Relaxed structures: P-4m2 HgCdTe2(100) [zincblende (110)] on P4/ncc Sr3SiO5(101)

6 cells of HgCdTe2(100) on 2 of Sr3SiO5(101), with [001] along [10-1]; the film is strained by −0.2% and −2.3% in the plane and +1.6% along its normal. The learned potential PET-MAD placed the film on the substrate, for up to three pairs of terminations. DFT then relaxed up to 6 Å on each side of the interface, with the rest of the substrate held and the rest of the film rigid, and the same atoms of each slab alone.

The interface (30 Cd, 30 Hg, 140 O, 28 Si, 84 Sr and 60 Te atoms), relaxed in r2SCAN+rVV10:
372
Lattice="0 12.8065 0 -13.805 0 0 0 0 56" pbc="T T F"
O -8.892 7.38 6.743
O -1.989 7.38 6.743
O -13.766 10.204 6.659
O -6.864 10.204 6.659
O -12.37 1.945 6.851
O -5.467 1.945 6.851
Sr -8.928 10.963 7.143
Sr -2.026 10.963 7.143
O -7.774 0.419 7.436
O -0.871 0.419 7.436
Sr -12.565 4.508 7.39
Sr -5.662 4.508 7.39
O -11.413 6.673 7.404
O -4.511 6.673 7.404
Sr -13.543 8.153 7.512
Sr -6.641 8.153 7.512
Si -10.195 7.797 7.615
Si -3.293 7.797 7.615
O -10.77 9.324 7.625
O -3.867 9.324 7.625
Si -13.731 1.722 7.723
Si -6.829 1.722 7.723
O -7.773 3.084 7.651
O -0.871 3.084 7.651
Sr -12.473 11.625 7.818
Sr -5.57 11.625 7.818
Sr -10.073 1.694 7.86
Sr -3.17 1.694 7.86
Sr -8.968 5.219 8.124
Sr -2.065 5.219 8.124
O -10.372 12.399 8.826
O -3.47 12.399 8.826
O -10.986 3.827 9.07
O -4.084 3.827 9.07
O -13.799 5.536 9.18
O -6.896 5.536 9.18
O -9.69 7.47 9.159
O -2.787 7.47 9.159
O -13.206 1.483 9.27
O -6.304 1.483 9.27
O -8.151 10.284 9.46
O -1.249 10.284 9.46
O -13.074 8.526 10.127
O -6.171 8.526 10.127
Sr -11.655 6.468 10.185
Sr -4.753 6.468 10.185
Sr -8.164 12.787 10.18
Sr -1.262 12.787 10.18
Sr -10.439 9.832 10.342
Sr -3.536 9.832 10.342
O -9.342 2.217 10.399
O -2.44 2.217 10.399
Si -6.97 9.906 10.511
Si -0.067 9.906 10.511
O -12.821 11.162 10.473
O -5.918 11.162 10.473
Si -10.35 3.498 10.556
Si -3.447 3.498 10.556
Sr -6.956 3.432 10.656
Sr -0.054 3.432 10.656
Sr -11.667 0.495 10.919
Sr -4.765 0.495 10.919
O -9.553 4.858 10.96
O -2.651 4.858 10.96
Sr -8.205 7.003 10.959
Sr -1.302 7.003 10.959
O -11.43 3.058 11.704
O -4.527 3.058 11.704
O -10.354 7.875 11.859
O -3.451 7.875 11.859
O -7.627 9.651 12
O -0.725 9.651 12
O -9.629 12.027 12.022
O -2.726 12.027 12.022
O -6.902 0.997 12.163
O 0 0.997 12.163
O -12.729 5.813 12.318
O -5.826 5.813 12.318
Sr -9.074 1.924 13.089
Sr -2.172 1.924 13.089
O -7.627 3.948 13.094
O -0.725 3.948 13.094
Sr -12.525 8.327 13.089
Sr -5.623 8.327 13.089
Sr -10.354 5.429 13.424
Sr -3.451 5.429 13.424
O -11.43 10.541 13.39
O -4.527 10.541 13.39
Si -6.902 5.366 13.464
Si 0 5.366 13.464
O -7.979 6.595 13.539
O -1.076 6.595 13.539
Sr -6.902 11.706 13.505
Sr 0 11.706 13.505
Si -10.354 11.769 13.464
Si -3.451 11.769 13.464
O -11.079 0.381 13.835
O -4.176 0.381 13.835
Sr -12.525 2.405 13.84
Sr -5.623 2.405 13.84
Sr -9.074 8.808 13.84
Sr -2.172 8.808 13.84
O -9.278 11.322 14.611
O -2.375 11.322 14.611
O -10.354 3.332 14.766
O -3.451 3.332 14.766
O -13.08 5.108 14.907
O -6.178 5.108 14.907
O -11.079 7.484 14.929
O -4.176 7.484 14.929
O -6.902 9.26 15.07
O 0 9.26 15.07
O -7.979 1.27 15.225
O -1.076 1.27 15.225
Sr -8.182 3.784 15.996
Sr -1.28 3.784 15.996
Sr -11.633 10.187 15.996
Sr -4.731 10.187 15.996
O -13.08 12.211 16.001
O -6.178 12.211 16.001
Sr -10.354 0.886 16.331
Sr -3.451 0.886 16.331
O -9.278 5.997 16.297
O -2.375 5.997 16.297
Si -6.902 0.823 16.372
Si 0 0.823 16.372
O -12.729 2.051 16.446
O -5.826 2.051 16.446
Si -10.354 7.226 16.372
Sr -6.902 7.163 16.412
Si -3.451 7.226 16.372
Sr 0 7.163 16.412
Sr -11.633 4.265 16.747
Sr -4.731 4.265 16.747
O -9.629 8.644 16.742
O -2.726 8.644 16.742
Sr -8.182 10.668 16.747
Sr -1.28 10.668 16.747
O -11.43 6.779 17.518
O -4.527 6.779 17.518
O -10.354 11.595 17.673
O -3.451 11.595 17.673
O -7.627 0.565 17.814
O -0.725 0.565 17.814
O -9.629 2.941 17.836
O -2.726 2.941 17.836
O -6.902 4.717 17.977
O 0 4.717 17.977
O -12.729 9.534 18.132
O -5.826 9.534 18.132
Sr -9.074 5.644 18.903
Sr -2.172 5.644 18.903
O -7.627 7.668 18.908
O -0.725 7.668 18.908
Sr -12.525 12.048 18.903
Sr -5.623 12.048 18.903
O -11.43 1.454 19.204
O -4.527 1.454 19.204
Sr -10.354 9.15 19.238
Sr -3.451 9.15 19.238
Sr -6.902 2.62 19.319
Sr 0 2.62 19.319
Si -10.354 2.683 19.279
Si -3.451 2.683 19.279
Si -6.902 9.086 19.279
Si 0 9.086 19.279
O -7.979 10.315 19.353
O -1.076 10.315 19.353
O -11.079 4.101 19.649
O -4.176 4.101 19.649
Sr -12.525 6.125 19.654
Sr -5.623 6.125 19.654
Sr -9.074 12.528 19.654
Sr -2.172 12.528 19.654
O -9.278 2.236 20.425
O -2.375 2.236 20.425
O -10.354 7.052 20.58
O -3.451 7.052 20.58
O -13.08 8.828 20.721
O -6.178 8.828 20.721
O -11.079 11.204 20.743
O -4.176 11.204 20.743
O -13.788 0.263 20.776
O -6.873 0.223 20.874
O -8.002 4.947 21.124
O -1.092 4.937 21.19
Sr -11.607 1.122 21.745
Sr -4.728 1.091 21.781
Sr -8.198 7.532 21.825
Sr -1.256 7.533 21.84
O -12.956 3.226 21.865
O -6.099 3.182 21.875
Sr -10.417 4.631 22.145
Sr -3.502 4.607 22.112
O -2.394 9.695 22.14
Si -6.882 4.573 22.246
O -9.312 9.727 22.171
Sr -6.88 10.856 22.194
Sr -13.787 10.957 22.24
Si -10.375 10.973 22.195
Si -3.404 10.967 22.167
Si -13.764 4.572 22.311
O -5.872 5.862 22.299
O -12.775 5.873 22.383
O -2.607 12.38 22.403
Sr -1.188 1.638 22.502
O -9.665 12.419 22.463
Sr -8.173 1.552 22.557
Sr -11.599 8.072 22.611
Sr -4.636 8.075 22.563
O -11.498 10.57 23.302
O -4.448 10.667 23.383
O -2.663 6.47 23.478
O -12.909 0.569 23.621
O -10.341 2.513 23.614
O -3.438 2.486 23.601
O -9.625 6.574 23.55
O -0.521 4.229 23.829
O -7.48 4.299 23.752
O -6.844 8.549 23.839
O -0.056 8.484 23.893
O -5.734 0.535 23.99
O -7.692 11.548 24.349
Sr -5.568 2.933 24.656
O -0.626 11.429 24.666
Sr -3.322 0.058 24.762
Sr -12.409 2.844 24.774
Sr -8.994 9.409 24.832
Si -13.758 0.071 24.938
O -4.412 5.102 24.948
Si -3.365 6.371 24.941
Sr -6.609 6.487 24.939
Si -6.926 0.007 25.012
Sr -13.556 6.467 25.034
Sr -2.066 9.489 24.965
Sr -10.228 12.787 24.994
O -7.895 1.336 25.122
O -1.086 1.252 25.057
O -11.196 5.011 25.101
Si -10.251 6.363 25.059
O -4.13 7.802 25.117
O -11.2 7.676 25.248
Sr -9.078 3.541 25.434
Sr -2.248 3.499 25.492
Sr -5.459 10.066 25.628
Sr -12.358 10.01 25.663
O -8.924 6.105 26.032
O -10.264 10.831 26.037
O -2.205 6.041 26.061
O -12.612 12.791 26.087
O -3.36 11.116 26.331
O -6.344 12.277 26.423
Te -4.98 2.072 27.883
Te -0.706 8.497 28.02
Cd -3.192 12.427 28.008
Cd -7.363 0.503 28.083
Te -9.938 1.813 28.084
Te -1.006 1.806 28.132
Cd -2.998 6.841 28.06
Te -5.68 7.862 28.107
Cd -12.396 0.409 28.242
Te -10.11 8.643 28.195
Cd -8.331 6.585 28.291
Cd -12.239 7.119 28.954
Hg -5.573 9.578 30.329
Hg -1.079 3.255 30.426
Hg -5.241 3.353 30.398
Te -7.685 4.922 30.441
Te -3.086 5.192 30.377
Te -12.258 11.49 30.444
Te -7.559 11.584 30.364
Hg -10.025 3.401 30.459
Te -12.426 4.888 30.524
Te -3.237 11.282 30.529
Hg -9.827 9.966 30.602
Hg -0.787 9.957 30.557
Cd -12.293 0.195 32.788
Cd -7.691 0.195 32.788
Cd -3.09 0.195 32.788
Te -9.992 1.814 32.789
Te -5.39 1.814 32.789
Te -0.789 1.814 32.789
Cd -12.293 6.598 32.788
Cd -7.691 6.598 32.788
Cd -3.09 6.598 32.788
Te -9.992 8.217 32.789
Te -5.39 8.217 32.789
Te -0.789 8.217 32.789
Hg -9.992 3.398 35.13
Hg -5.391 3.398 35.13
Hg -0.789 3.398 35.13
Te -12.293 5.029 35.129
Te -7.691 5.029 35.129
Te -3.09 5.029 35.129
Hg -9.992 9.801 35.13
Hg -5.391 9.801 35.13
Hg -0.789 9.801 35.13
Te -12.293 11.432 35.129
Te -7.691 11.432 35.129
Te -3.09 11.432 35.129
Cd -12.293 0.195 37.469
Cd -7.691 0.195 37.469
Cd -3.09 0.195 37.469
Te -9.992 1.814 37.47
Te -5.39 1.814 37.47
Te -0.789 1.814 37.47
Cd -12.293 6.598 37.469
Cd -7.691 6.598 37.469
Cd -3.09 6.598 37.469
Te -9.992 8.217 37.47
Te -5.39 8.217 37.47
Te -0.789 8.217 37.47
Hg -9.992 3.398 39.81
Hg -5.391 3.398 39.81
Hg -0.789 3.398 39.81
Te -12.293 5.029 39.809
Te -7.691 5.029 39.809
Te -3.09 5.029 39.809
Hg -9.992 9.801 39.81
Hg -5.391 9.801 39.81
Hg -0.789 9.801 39.81
Te -12.293 11.432 39.809
Te -7.691 11.432 39.809
Te -3.09 11.432 39.809
Cd -12.293 0.195 42.149
Cd -7.691 0.195 42.149
Cd -3.09 0.195 42.149
Cd -12.293 6.598 42.149
Cd -7.691 6.598 42.149
Cd -3.09 6.598 42.149
Te -9.992 1.814 42.15
Te -5.39 1.814 42.15
Te -0.789 1.814 42.15
Te -9.992 8.217 42.15
Te -5.39 8.217 42.15
Te -0.789 8.217 42.15
Hg -9.992 3.398 44.49
Hg -5.391 3.398 44.49
Hg -0.789 3.398 44.49
Te -12.293 5.029 44.49
Te -7.691 5.029 44.49
Te -3.09 5.029 44.49
Hg -9.992 9.801 44.49
Hg -5.391 9.801 44.49
Hg -0.789 9.801 44.49
Te -12.293 11.432 44.49
Te -7.691 11.432 44.49
Te -3.09 11.432 44.49
Te -9.99 1.749 46.794
Te -5.388 1.749 46.794
Te -0.786 1.749 46.794
Te -9.99 8.152 46.794
Te -5.388 8.152 46.794
Te -0.786 8.152 46.794
Cd -12.291 0.106 46.911
Cd -7.689 0.106 46.911
Cd -3.087 0.106 46.911
Cd -12.291 6.51 46.911
Cd -7.689 6.51 46.911
Cd -3.087 6.51 46.911
Hg -9.991 3.858 48.583
Hg -5.389 3.858 48.583
Hg -0.787 3.858 48.583
Hg -9.991 10.262 48.583
Hg -5.389 10.262 48.583
Hg -0.787 10.262 48.583
Te -12.294 5.177 49.398
Te -7.692 5.177 49.398
Te -3.09 5.177 49.398
Te -12.294 11.58 49.398
Te -7.692 11.58 49.398
Te -3.09 11.58 49.398

The strained slab of P-4m2 HgCdTe2(100) [zincblende (110)] alone (30 Cd, 30 Hg and 60 Te atoms), relaxed in r2SCAN+rVV10:
120
Lattice="0 12.8065 0 -13.805 0 0 0 0 34.56" pbc="T T F"
Te -10.004 2.035 6.512
Te -5.405 2.034 6.514
Te -0.801 2.034 6.514
Te -10.004 8.437 6.514
Te -5.403 8.439 6.513
Te -0.802 8.439 6.513
Cd -7.706 0.714 7.349
Cd -12.307 0.715 7.352
Cd -3.105 0.716 7.351
Cd -12.307 7.118 7.35
Cd -7.706 7.118 7.35
Cd -3.105 7.119 7.351
Hg -9.995 3.338 8.985
Hg -5.392 3.339 8.986
Hg -0.791 3.339 8.985
Hg -9.994 9.742 8.986
Hg -5.393 9.742 8.985
Hg -0.792 9.742 8.985
Te -12.298 5.029 9.161
Te -7.697 5.028 9.161
Te -3.095 5.03 9.161
Te -12.299 11.432 9.162
Te -7.696 11.434 9.161
Te -3.096 11.433 9.161
Cd -12.3 0.269 11.438
Cd -7.698 0.269 11.438
Cd -3.097 0.269 11.438
Te -9.999 1.888 11.439
Te -5.397 1.888 11.439
Te -0.796 1.888 11.439
Cd -12.3 6.672 11.438
Cd -7.698 6.672 11.438
Cd -3.097 6.672 11.438
Te -9.999 8.291 11.439
Te -5.397 8.291 11.439
Te -0.796 8.291 11.439
Hg -10 3.472 13.78
Hg -5.398 3.472 13.78
Hg -0.796 3.472 13.78
Te -12.3 5.103 13.779
Te -7.698 5.103 13.779
Te -3.097 5.103 13.779
Hg -10 9.875 13.78
Hg -5.398 9.875 13.78
Hg -0.796 9.875 13.78
Te -12.3 11.506 13.779
Te -7.698 11.506 13.779
Te -3.097 11.506 13.779
Cd -12.3 0.269 16.119
Cd -7.698 0.269 16.119
Cd -3.097 0.269 16.119
Te -9.999 1.888 16.12
Te -5.397 1.888 16.12
Te -0.796 1.888 16.12
Cd -12.3 6.672 16.119
Cd -7.698 6.672 16.119
Cd -3.097 6.672 16.119
Te -9.999 8.291 16.12
Te -5.397 8.291 16.12
Te -0.796 8.291 16.12
Hg -10 3.472 18.46
Hg -5.398 3.472 18.46
Hg -0.796 3.472 18.46
Te -12.3 5.103 18.459
Te -7.698 5.103 18.459
Te -3.097 5.103 18.459
Hg -10 9.875 18.46
Hg -5.398 9.875 18.46
Hg -0.796 9.875 18.46
Te -12.3 11.506 18.459
Te -7.698 11.506 18.459
Te -3.097 11.506 18.459
Cd -12.3 0.269 20.799
Cd -7.698 0.269 20.799
Cd -3.097 0.269 20.799
Te -9.999 1.888 20.8
Te -5.397 1.888 20.8
Te -0.796 1.888 20.8
Cd -12.3 6.672 20.799
Cd -7.698 6.672 20.799
Cd -3.097 6.672 20.799
Te -9.999 8.291 20.8
Te -5.397 8.291 20.8
Te -0.796 8.291 20.8
Hg -10 3.472 23.14
Hg -5.398 3.472 23.14
Hg -0.796 3.472 23.14
Te -12.3 5.103 23.14
Te -7.698 5.103 23.14
Te -3.097 5.103 23.14
Hg -10 9.875 23.14
Hg -5.398 9.875 23.14
Hg -0.796 9.875 23.14
Te -12.3 11.506 23.14
Te -7.698 11.506 23.14
Te -3.097 11.506 23.14
Te -9.997 1.823 25.444
Te -5.395 1.823 25.444
Te -0.793 1.823 25.444
Te -9.997 8.226 25.444
Te -5.395 8.226 25.444
Te -0.793 8.226 25.444
Cd -12.298 0.18 25.561
Cd -7.696 0.18 25.561
Cd -3.095 0.18 25.561
Cd -12.298 6.584 25.561
Cd -7.696 6.584 25.561
Cd -3.095 6.584 25.561
Hg -9.998 3.933 27.233
Hg -5.396 3.933 27.233
Hg -0.795 3.933 27.233
Hg -9.998 10.336 27.233
Hg -5.396 10.336 27.233
Hg -0.795 10.336 27.233
Te -12.301 5.251 28.048
Te -7.699 5.251 28.048
Te -3.097 5.251 28.048
Te -12.301 11.654 28.048
Te -7.699 11.654 28.048
Te -3.097 11.654 28.048

The interface (30 Cd, 30 Hg, 140 O, 28 Si, 84 Sr and 60 Te atoms), relaxed in r2SCAN+rVV10:
372
Lattice="0 12.8065 0 -13.805 0 0 0 0 56" pbc="T T F"
O -10.271 3.871 6.585
O -3.369 3.871 6.585
O -9.015 8.494 6.826
O -2.112 8.494 6.826
O -12.316 1.2 6.957
O -5.414 1.2 6.957
Sr -12.343 4.569 7.111
Sr -5.441 4.569 7.111
O -11.396 6.963 7.417
O -4.494 6.963 7.417
Sr -9.12 11.008 7.459
Sr -2.217 11.008 7.459
O -7.866 0.323 7.577
O -0.964 0.323 7.577
Sr -10.045 1.854 7.655
Sr -3.142 1.854 7.655
Si -10.323 8.158 7.748
Si -3.42 8.158 7.748
Si -13.64 1.524 7.821
Si -6.737 1.524 7.821
O -7.381 3.02 7.802
O -0.479 3.02 7.802
Sr -9.067 5.146 7.993
Sr -2.164 5.146 7.993
Sr -13.697 8.036 8.016
Sr -6.794 8.036 8.016
O -11.189 9.567 7.955
O -4.287 9.567 7.955
Sr -12.426 11.719 8.226
Sr -5.524 11.719 8.226
O -6.938 5.875 9.058
O -0.036 5.875 9.058
O -10.351 12.253 9.063
O -3.448 12.253 9.063
O -9.649 7.676 9.181
O -2.747 7.676 9.181
O -11.265 3.96 9.311
O -4.362 3.96 9.311
O -13.176 1.247 9.391
O -6.273 1.247 9.391
O -7.82 10.261 9.377
O -0.918 10.261 9.377
Sr -11.6 6.45 10.244
Sr -4.698 6.45 10.244
Sr -8.212 0.062 10.296
Sr -1.309 0.062 10.296
O -9.366 2.294 10.376
O -2.464 2.294 10.376
O -12.978 8.516 10.382
O -6.075 8.516 10.382
Sr -13.766 3.459 10.51
Sr -6.864 3.459 10.51
Si -10.399 3.544 10.628
Si -3.497 3.544 10.628
Sr -10.399 9.89 10.609
Sr -3.496 9.89 10.609
Si -13.761 9.915 10.674
Si -6.859 9.915 10.674
O -12.739 11.172 10.759
O -5.837 11.172 10.759
O -9.562 4.891 11.031
O -2.66 4.891 11.031
Sr -8.224 6.952 11.036
Sr -1.321 6.952 11.036
Sr -11.634 0.564 11.088
Sr -4.731 0.564 11.088
O -11.43 3.058 11.8
O -4.527 3.058 11.8
O -10.354 7.875 11.955
O -3.451 7.875 11.955
O -7.627 9.651 12.096
O -0.725 9.651 12.096
O -9.629 12.027 12.118
O -2.726 12.027 12.118
O -6.902 0.997 12.259
O 0 0.997 12.259
O -12.729 5.813 12.414
O -5.826 5.813 12.414
Sr -9.074 1.924 13.185
Sr -2.172 1.924 13.185
O -7.627 3.948 13.19
O -0.725 3.948 13.19
Sr -12.525 8.327 13.185
Sr -5.623 8.327 13.185
Sr -10.354 5.429 13.52
Sr -3.451 5.429 13.52
O -11.43 10.541 13.486
O -4.527 10.541 13.486
Si -6.902 5.366 13.561
Si 0 5.366 13.561
O -7.979 6.595 13.635
O -1.076 6.595 13.635
Sr -6.902 11.706 13.601
Sr 0 11.706 13.601
Si -10.354 11.769 13.561
Si -3.451 11.769 13.561
O -11.079 0.381 13.931
O -4.176 0.381 13.931
Sr -12.525 2.405 13.936
Sr -5.623 2.405 13.936
Sr -9.074 8.808 13.936
Sr -2.172 8.808 13.936
O -9.278 11.322 14.707
O -2.375 11.322 14.707
O -10.354 3.332 14.862
O -3.451 3.332 14.862
O -13.08 5.108 15.003
O -6.178 5.108 15.003
O -11.079 7.484 15.025
O -4.176 7.484 15.025
O -6.902 9.26 15.166
O 0 9.26 15.166
O -7.979 1.27 15.321
O -1.076 1.27 15.321
Sr -8.182 3.784 16.092
Sr -1.28 3.784 16.092
Sr -11.633 10.187 16.092
Sr -4.731 10.187 16.092
O -13.08 12.211 16.098
O -6.178 12.211 16.098
Sr -10.354 0.886 16.427
Sr -3.451 0.886 16.427
O -9.278 5.997 16.393
O -2.375 5.997 16.393
Si -6.902 0.823 16.468
Si 0 0.823 16.468
O -12.729 2.051 16.542
O -5.826 2.051 16.542
Si -10.354 7.226 16.468
Sr -6.902 7.163 16.508
Si -3.451 7.226 16.468
Sr 0 7.163 16.508
Sr -11.633 4.265 16.843
Sr -4.731 4.265 16.843
O -9.629 8.644 16.838
O -2.726 8.644 16.838
Sr -8.182 10.668 16.843
Sr -1.28 10.668 16.843
O -11.43 6.779 17.614
O -4.527 6.779 17.614
O -10.354 11.595 17.769
O -3.451 11.595 17.769
O -7.627 0.565 17.91
O -0.725 0.565 17.91
O -9.629 2.941 17.932
O -2.726 2.941 17.932
O -6.902 4.717 18.073
O 0 4.717 18.073
O -12.729 9.534 18.228
O -5.826 9.534 18.228
Sr -9.074 5.644 18.999
Sr -2.172 5.644 18.999
O -7.627 7.668 19.004
O -0.725 7.668 19.004
Sr -12.525 12.048 18.999
Sr -5.623 12.048 18.999
O -11.43 1.454 19.3
O -4.527 1.454 19.3
Sr -10.354 9.15 19.334
Sr -3.451 9.15 19.334
Sr -6.902 2.62 19.415
Sr 0 2.62 19.415
Si -10.354 2.683 19.375
Si -3.451 2.683 19.375
Si -6.902 9.086 19.375
Si 0 9.086 19.375
O -7.979 10.315 19.449
O -1.076 10.315 19.449
O -11.079 4.101 19.745
O -4.176 4.101 19.745
Sr -12.525 6.125 19.75
Sr -5.623 6.125 19.75
Sr -9.074 12.528 19.75
Sr -2.172 12.528 19.75
O -9.278 2.236 20.521
O -2.375 2.236 20.521
O -10.354 7.052 20.676
O -3.451 7.052 20.676
O -13.08 8.828 20.817
O -6.178 8.828 20.817
O -11.079 11.204 20.839
O -4.176 11.204 20.839
O -13.786 0.222 20.902
O -6.897 0.216 20.893
O -7.847 4.975 20.999
O -1.049 4.945 21.084
Sr -11.619 1.108 21.849
Sr -8.155 7.494 21.81
Sr -1.283 7.481 21.808
Sr -4.733 1.088 21.876
O -12.97 3.172 21.913
O -6.032 3.179 21.962
O -2.35 9.694 22.116
O -9.288 9.682 22.195
Si -3.379 10.945 22.246
Si -13.8 4.532 22.256
Sr -10.283 4.533 22.341
Si -6.926 4.514 22.268
Sr -3.476 4.539 22.347
Si -10.314 10.946 22.28
Sr -6.926 10.971 22.32
Sr -0.01 10.957 22.264
O -12.823 5.837 22.418
O -5.947 5.805 22.537
O -2.608 12.356 22.513
Sr -11.595 8.017 22.597
Sr -4.762 7.997 22.625
O -9.523 12.343 22.573
Sr -8.116 1.601 22.689
Sr -1.206 1.608 22.653
O -7.899 4.11 23.507
O -0.785 4.196 23.647
O -9.517 6.75 23.593
O -2.785 6.861 23.608
O -11.283 10.577 23.567
O -4.304 10.552 23.559
O -6.104 0.298 23.726
O -12.852 0.32 23.768
O -10.401 2.22 23.809
O -3.417 2.184 23.801
O -0.048 8.544 23.88
O -6.889 8.612 23.885
Sr -2.145 9.18 24.642
O -0.864 11.364 24.725
O -4.069 4.898 24.828
O -11.124 5.012 24.793
Sr -8.96 9.18 24.761
Sr -3.26 0.043 24.94
Sr -10.315 0.112 24.933
Sr -12.499 2.968 24.923
O -7.69 11.293 24.947
Sr -5.564 2.889 24.991
Sr -13.607 6.277 24.975
Si -10.32 6.406 24.982
Sr -6.748 6.252 25.121
Si -3.36 6.342 25.069
O -11.296 7.709 25.138
Si -13.768 12.7 25.054
Si -6.872 12.708 25.124
O -7.939 1.116 25.341
O -0.913 1.194 25.302
O -4.462 7.503 25.498
Sr -12.661 9.799 25.54
Sr -5.617 9.86 25.584
Sr -2.031 3.613 25.729
Sr -8.943 3.553 25.789
O -2.107 6.227 26.068
O -9.185 6.275 26.137
O -6.821 4.289 26.217
O -5.601 12.445 26.162
O -12.735 12.299 26.265
O -13.659 4.361 26.476
Te -2.668 9.54 27.809
Cd -4.417 7.393 28.006
Cd -13.687 0.498 28.113
Te -11.392 2.137 28.094
Te -7.163 8.472 28.1
Te -2.615 1.524 28.212
Cd -13.485 5.433 28.211
Cd -9.463 6.856 28.248
Te -12.07 7.959 28.238
Cd -5.163 0.158 28.322
Te -7.099 2.136 28.346
Cd -9.235 0.669 29.151
Te -4.617 5.437 30.264
Hg -2.804 3.278 30.391
Te -9.258 5.194 30.508
Hg -12.216 9.579 30.454
Hg -7.263 9.928 30.55
Te -0.2 11.674 30.457
Hg -11.563 3.631 30.625
Hg -6.807 3.659 30.62
Hg -2.509 9.986 30.591
Te -4.935 11.466 30.643
Te -9.693 11.279 30.683
Te -0.317 4.816 30.766
Cd -9.361 0.299 32.866
Cd -4.76 0.299 32.866
Cd -0.158 0.299 32.866
Te -11.662 1.918 32.867
Te -7.06 1.918 32.867
Te -2.458 1.918 32.867
Cd -9.361 6.702 32.866
Cd -4.76 6.702 32.866
Cd -0.158 6.702 32.866
Te -11.662 8.321 32.867
Te -7.06 8.321 32.867
Te -2.458 8.321 32.867
Hg -11.662 3.502 35.207
Hg -7.061 3.502 35.207
Hg -2.459 3.502 35.207
Te -9.361 5.133 35.206
Te -4.759 5.133 35.206
Te -0.158 5.133 35.206
Hg -11.662 9.905 35.207
Hg -7.061 9.905 35.207
Hg -2.459 9.905 35.207
Te -9.361 11.537 35.206
Te -4.759 11.537 35.206
Te -0.158 11.537 35.206
Cd -9.361 0.299 37.547
Cd -4.76 0.299 37.547
Cd -0.158 0.299 37.547
Te -11.662 1.918 37.547
Te -7.06 1.918 37.547
Te -2.458 1.918 37.547
Cd -9.361 6.702 37.547
Cd -4.76 6.702 37.547
Cd -0.158 6.702 37.547
Te -11.662 8.321 37.547
Te -7.06 8.321 37.547
Te -2.458 8.321 37.547
Hg -11.662 3.502 39.888
Hg -7.061 3.502 39.888
Hg -2.459 3.502 39.888
Te -9.361 5.133 39.887
Te -4.759 5.133 39.887
Te -0.158 5.133 39.887
Hg -11.662 9.905 39.888
Hg -7.061 9.905 39.888
Hg -2.459 9.905 39.888
Te -9.361 11.537 39.887
Te -4.759 11.537 39.887
Te -0.158 11.537 39.887
Cd -9.361 0.299 42.227
Cd -4.76 0.299 42.227
Cd -0.158 0.299 42.227
Te -11.662 1.918 42.228
Te -7.06 1.918 42.228
Te -2.458 1.918 42.228
Cd -9.361 6.702 42.227
Cd -4.76 6.702 42.227
Cd -0.158 6.702 42.227
Te -11.662 8.321 42.228
Te -7.06 8.321 42.228
Te -2.458 8.321 42.228
Hg -11.662 3.502 44.568
Hg -7.061 3.502 44.568
Hg -2.459 3.502 44.568
Te -9.361 5.133 44.567
Te -4.759 5.133 44.567
Te -0.158 5.133 44.567
Hg -11.662 9.905 44.568
Hg -7.061 9.905 44.568
Hg -2.459 9.905 44.568
Te -9.361 11.537 44.567
Te -4.759 11.537 44.567
Te -0.158 11.537 44.567
Te -11.659 1.853 46.871
Te -7.058 1.853 46.871
Te -2.456 1.853 46.871
Te -11.659 8.256 46.871
Te -7.058 8.256 46.871
Te -2.456 8.256 46.871
Cd -9.359 0.211 46.989
Cd -4.757 0.211 46.989
Cd -0.155 0.211 46.989
Cd -9.359 6.614 46.989
Cd -4.757 6.614 46.989
Cd -0.155 6.614 46.989
Hg -11.661 3.963 48.66
Hg -7.059 3.963 48.66
Hg -2.457 3.963 48.66
Hg -11.661 10.366 48.66
Hg -7.059 10.366 48.66
Hg -2.457 10.366 48.66
Te -9.362 5.281 49.475
Te -4.76 5.281 49.475
Te -0.158 5.281 49.475
Te -9.362 11.685 49.475
Te -4.76 11.685 49.475
Te -0.158 11.685 49.475
